Relaxed structures: P-43m Cu3VS4(110) on Pnma MoO3(100)

2 cells of Cu3VS4(110) on 6 of MoO3(100), with [1-10] along [001]; the film is strained by +3.5% and +3.3% in the plane and −2.2% along its normal. The learned potential PET-MAD placed the film on the substrate, for up to three pairs of terminations. DFT then relaxed up to 6 Å on each side of the interface, with the rest of the substrate held and the rest of the film rigid, and the same atoms of each slab alone.

The interface (36 Cu, 36 Mo, 108 O, 48 S and 12 V atoms), relaxed in r2SCAN+rVV10:
240
Lattice="0 7.8029 0 -11.0606 0 0 0 0 57.6" pbc="T T F"
O -10.141 0.112 6.913
O -6.455 0.112 6.913
O -2.768 0.112 6.913
O -10.141 4.014 6.913
O -6.455 4.014 6.913
O -2.768 4.014 6.913
Mo -10.141 0.282 8.57
Mo -6.454 0.282 8.57
Mo -2.768 0.282 8.57
Mo -10.141 4.184 8.57
Mo -6.454 4.184 8.57
Mo -2.768 4.184 8.57
O -10.143 2.015 8.786
O -6.456 2.015 8.786
O -2.769 2.015 8.786
O -10.143 5.917 8.786
O -6.456 5.917 8.786
O -2.769 5.917 8.786
O -8.299 3.886 9.111
O -4.612 3.886 9.111
O -0.925 3.886 9.111
O -8.299 7.787 9.111
O -4.612 7.787 9.111
O -0.925 7.787 9.111
O -10.143 0.001 10.948
O -6.456 0.001 10.948
O -2.77 0.001 10.948
O -10.143 3.903 10.948
O -6.456 3.903 10.948
O -2.77 3.903 10.948
O -8.3 1.88 11.247
O -4.614 1.88 11.247
O -0.927 1.88 11.247
O -8.3 5.781 11.247
O -4.614 5.781 11.247
O -0.927 5.781 11.247
Mo -8.297 3.609 11.475
Mo -4.61 3.609 11.475
Mo -0.923 3.609 11.475
Mo -8.297 7.51 11.475
Mo -4.61 7.51 11.475
Mo -0.923 7.51 11.475
O -8.296 3.767 13.14
O -4.609 3.767 13.14
O -0.922 3.767 13.14
O -8.296 7.669 13.14
O -4.609 7.669 13.14
O -0.922 7.669 13.14
O -10.139 1.817 13.735
O -6.452 1.817 13.735
O -2.765 1.817 13.735
O -10.139 5.718 13.735
O -6.452 5.718 13.735
O -2.765 5.718 13.735
Mo -10.139 1.651 15.401
Mo -6.452 1.651 15.401
Mo -2.765 1.651 15.401
Mo -10.139 5.553 15.401
Mo -6.452 5.553 15.401
Mo -2.765 5.553 15.401
O -10.139 3.819 15.623
O -6.452 3.819 15.623
O -2.765 3.819 15.623
O -10.139 7.721 15.623
O -6.452 7.721 15.623
O -2.765 7.721 15.623
O -8.296 1.95 15.931
O -4.609 1.95 15.931
O -0.922 1.95 15.931
O -8.296 5.852 15.931
O -4.609 5.852 15.931
O -0.922 5.852 15.931
O -10.139 1.951 17.752
O -6.452 1.951 17.752
O -2.765 1.951 17.752
O -10.139 5.853 17.752
O -6.452 5.853 17.752
O -2.765 5.853 17.752
O -8.296 0.082 18.06
O -4.609 0.082 18.06
O -0.922 0.082 18.06
O -8.296 3.984 18.06
O -4.609 3.984 18.06
O -0.922 3.984 18.06
Mo -8.296 2.25 18.282
Mo -4.609 2.25 18.282
Mo -0.922 2.25 18.282
Mo -8.296 6.152 18.282
Mo -4.609 6.152 18.282
Mo -0.922 6.152 18.282
O -8.296 2.085 19.948
O -4.609 2.085 19.948
O -0.922 2.085 19.948
O -8.296 5.986 19.948
O -4.609 5.986 19.948
O -0.922 5.986 19.948
O -10.139 0.134 20.543
O -6.452 0.134 20.543
O -2.765 0.134 20.543
O -10.139 4.035 20.543
O -6.452 4.035 20.543
O -2.765 4.035 20.543
Mo -10.139 0.29 22.207
Mo -6.447 0.288 22.205
Mo -2.757 0.297 22.204
Mo -10.135 4.195 22.204
Mo -6.455 4.194 22.206
Mo -2.762 4.197 22.205
O -10.12 2.026 22.429
O -6.465 2.022 22.425
O -2.76 2.031 22.416
O -10.126 5.933 22.424
O -6.443 5.933 22.431
O -2.778 5.935 22.422
O -0.916 0.023 22.723
O -8.293 3.908 22.749
O -4.613 3.884 22.746
O -0.914 3.91 22.738
O -8.28 0.004 22.805
O -4.615 0.042 22.79
O -2.751 0.011 24.531
O -6.451 3.86 24.547
O -2.767 3.868 24.51
O -10.144 7.788 24.547
O -10.133 3.884 24.586
O -6.44 0.006 24.668
O -4.623 5.793 24.72
O -0.926 5.783 24.827
O -8.279 5.768 24.853
O -8.302 1.857 24.961
O -0.912 1.877 24.963
O -4.598 1.866 25.107
Mo -8.292 3.605 25.107
Mo -4.601 3.63 25.07
Mo -0.929 3.635 25.094
Mo -8.295 7.498 25.055
Mo -4.568 7.495 25.066
Mo -0.915 7.519 25.102
O -1.013 3.881 26.743
O -4.559 4.053 26.686
O -8.252 3.829 26.764
O -4.361 7.441 26.78
O -8.475 7.611 26.771
O -0.96 7.599 26.773
Cu -8.954 0.438 28.425
Cu -3.932 0.317 28.452
S -10.506 2.011 28.61
S -5.178 2.125 28.705
S -2.542 0.168 30.173
Cu -0.988 1.938 30.314
V -3.773 2.031 30.346
S -2.434 3.724 30.325
S -7.947 0.218 30.378
V -9.274 2.018 30.392
S -8.009 3.768 30.419
Cu -6.524 2.042 30.533
Cu -3.753 0.007 32.138
Cu -9.332 0.034 32.203
S -10.601 1.966 32.162
S -4.959 1.986 32.221
Cu -9.322 3.913 32.247
Cu -3.684 3.93 32.205
S -10.54 5.879 32.268
S -4.984 5.862 32.252
V -9.237 5.894 34.046
Cu -6.468 5.899 34.033
V -3.702 5.894 34.04
Cu -0.943 5.918 34.048
S -7.954 7.684 34.032
S -2.428 7.691 34.015
S -7.944 4.112 34.056
S -2.393 4.121 34.062
S -10.531 5.902 35.827
S -5.001 5.902 35.827
Cu -9.281 0.051 35.89
Cu -3.751 0.051 35.89
Cu -9.278 3.952 35.888
Cu -3.747 3.952 35.888
S -10.531 2.002 35.953
S -5.001 2.002 35.953
S -7.94 0.21 37.736
S -2.409 0.21 37.736
V -9.233 2 37.738
Cu -6.477 2.004 37.738
V -3.703 2 37.738
Cu -0.947 2.004 37.738
S -7.945 3.793 37.738
S -2.414 3.793 37.738
S -10.531 2.001 39.521
S -5.001 2.001 39.521
Cu -9.278 0.051 39.582
Cu -3.747 0.051 39.582
Cu -9.281 3.953 39.584
Cu -3.751 3.953 39.584
S -10.531 5.904 39.647
S -5.001 5.904 39.647
S -7.94 4.111 41.43
S -2.409 4.111 41.43
V -9.233 5.902 41.432
Cu -6.477 5.906 41.432
V -3.703 5.902 41.432
Cu -0.947 5.906 41.432
S -7.945 7.695 41.432
S -2.414 7.695 41.432
S -10.531 5.902 43.215
S -5.001 5.902 43.215
Cu -9.281 0.051 43.278
Cu -3.751 0.051 43.278
S -10.531 2.002 43.342
S -5.001 2.002 43.342
Cu -9.278 3.952 43.276
Cu -3.747 3.952 43.276
S -7.94 0.21 45.124
S -2.409 0.21 45.124
V -9.233 2 45.126
Cu -6.477 2.004 45.127
V -3.703 2 45.126
Cu -0.947 2.004 45.127
S -7.945 3.793 45.126
S -2.414 3.793 45.126
S -10.53 1.997 46.91
S -5 1.997 46.91
Cu -9.236 0.064 46.997
Cu -3.706 0.064 46.997
Cu -9.312 3.964 46.964
Cu -3.782 3.964 46.964
S -10.518 5.937 47.038
S -4.988 5.937 47.038
S -7.911 4.055 48.769
S -2.38 4.055 48.769
V -9.236 5.919 48.838
Cu -6.477 5.877 48.808
V -3.706 5.919 48.838
Cu -0.946 5.877 48.808
S -7.968 7.647 48.882
S -2.437 7.647 48.882
Cu -9.473 3.925 50.28
Cu -3.943 3.925 50.28
S -10.575 5.771 50.606
S -5.045 5.771 50.606

The strained slab of P-43m Cu3VS4(110) alone (36 Cu, 48 S and 12 V atoms), relaxed in r2SCAN+rVV10:
96
Lattice="0 7.8029 0 -11.0606 0 0 0 0 35.84" pbc="T T F"
S -10.564 1.867 6.913
S -5.035 1.861 6.913
Cu -9.382 0.067 7.136
Cu -3.852 0.061 7.141
S -7.94 3.709 8.633
S -2.412 3.709 8.631
S -7.913 0.126 8.739
S -2.38 0.126 8.741
Cu -6.46 1.948 8.716
V -9.226 1.98 8.685
V -3.696 1.979 8.685
Cu -0.93 1.95 8.714
S -10.503 2 10.49
S -4.972 1.999 10.49
Cu -9.217 3.935 10.505
Cu -3.687 3.935 10.504
Cu -9.287 0.043 10.562
Cu -3.754 0.043 10.563
S -10.504 5.874 10.593
S -4.973 5.874 10.593
S -7.917 4.091 12.379
S -2.388 4.091 12.378
V -9.212 5.872 12.38
Cu -6.447 5.876 12.379
V -3.681 5.872 12.38
Cu -0.916 5.875 12.379
S -7.924 7.662 12.386
S -2.393 7.662 12.387
Cu -9.258 0.022 14.228
Cu -3.728 0.022 14.228
Cu -9.255 3.923 14.226
Cu -3.725 3.923 14.226
S -10.508 5.873 14.165
S -4.978 5.873 14.165
S -10.509 1.973 14.291
S -4.978 1.973 14.291
S -7.917 0.181 16.074
S -2.387 0.181 16.074
V -9.21 1.971 16.076
Cu -6.455 1.975 16.076
V -3.68 1.971 16.076
Cu -0.924 1.975 16.076
S -7.922 3.764 16.076
S -2.392 3.764 16.076
Cu -9.255 0.022 17.921
Cu -3.725 0.022 17.921
S -10.508 1.972 17.859
S -4.978 1.972 17.859
Cu -9.258 3.924 17.922
Cu -3.728 3.924 17.922
S -10.509 5.875 17.985
S -4.978 5.875 17.985
S -7.917 4.082 19.768
S -2.387 4.082 19.768
V -9.21 5.873 19.77
Cu -6.455 5.877 19.77
V -3.68 5.873 19.77
Cu -0.924 5.877 19.77
S -7.922 7.666 19.77
S -2.392 7.666 19.77
Cu -9.258 0.022 21.616
Cu -3.728 0.022 21.616
Cu -9.255 3.923 21.615
Cu -3.725 3.923 21.615
S -10.508 5.873 21.553
S -4.978 5.873 21.553
S -10.509 1.973 21.68
S -4.978 1.973 21.68
S -7.917 0.181 23.463
S -2.387 0.181 23.463
V -9.21 1.971 23.464
Cu -6.455 1.975 23.465
V -3.68 1.971 23.464
Cu -0.924 1.975 23.465
S -7.922 3.764 23.464
S -2.392 3.764 23.464
S -10.508 1.968 25.248
S -4.977 1.968 25.248
Cu -9.213 0.035 25.335
Cu -3.683 0.035 25.335
Cu -9.289 3.935 25.302
Cu -3.759 3.935 25.302
S -10.496 5.908 25.376
S -4.965 5.908 25.376
S -7.888 4.026 27.107
S -2.358 4.026 27.107
Cu -6.454 5.848 27.146
Cu -0.924 5.848 27.146
V -9.213 5.89 27.176
V -3.683 5.89 27.176
S -7.945 7.618 27.22
S -2.414 7.618 27.22
Cu -9.45 3.896 28.619
Cu -3.92 3.896 28.619
S -10.553 5.742 28.944
S -5.022 5.742 28.944
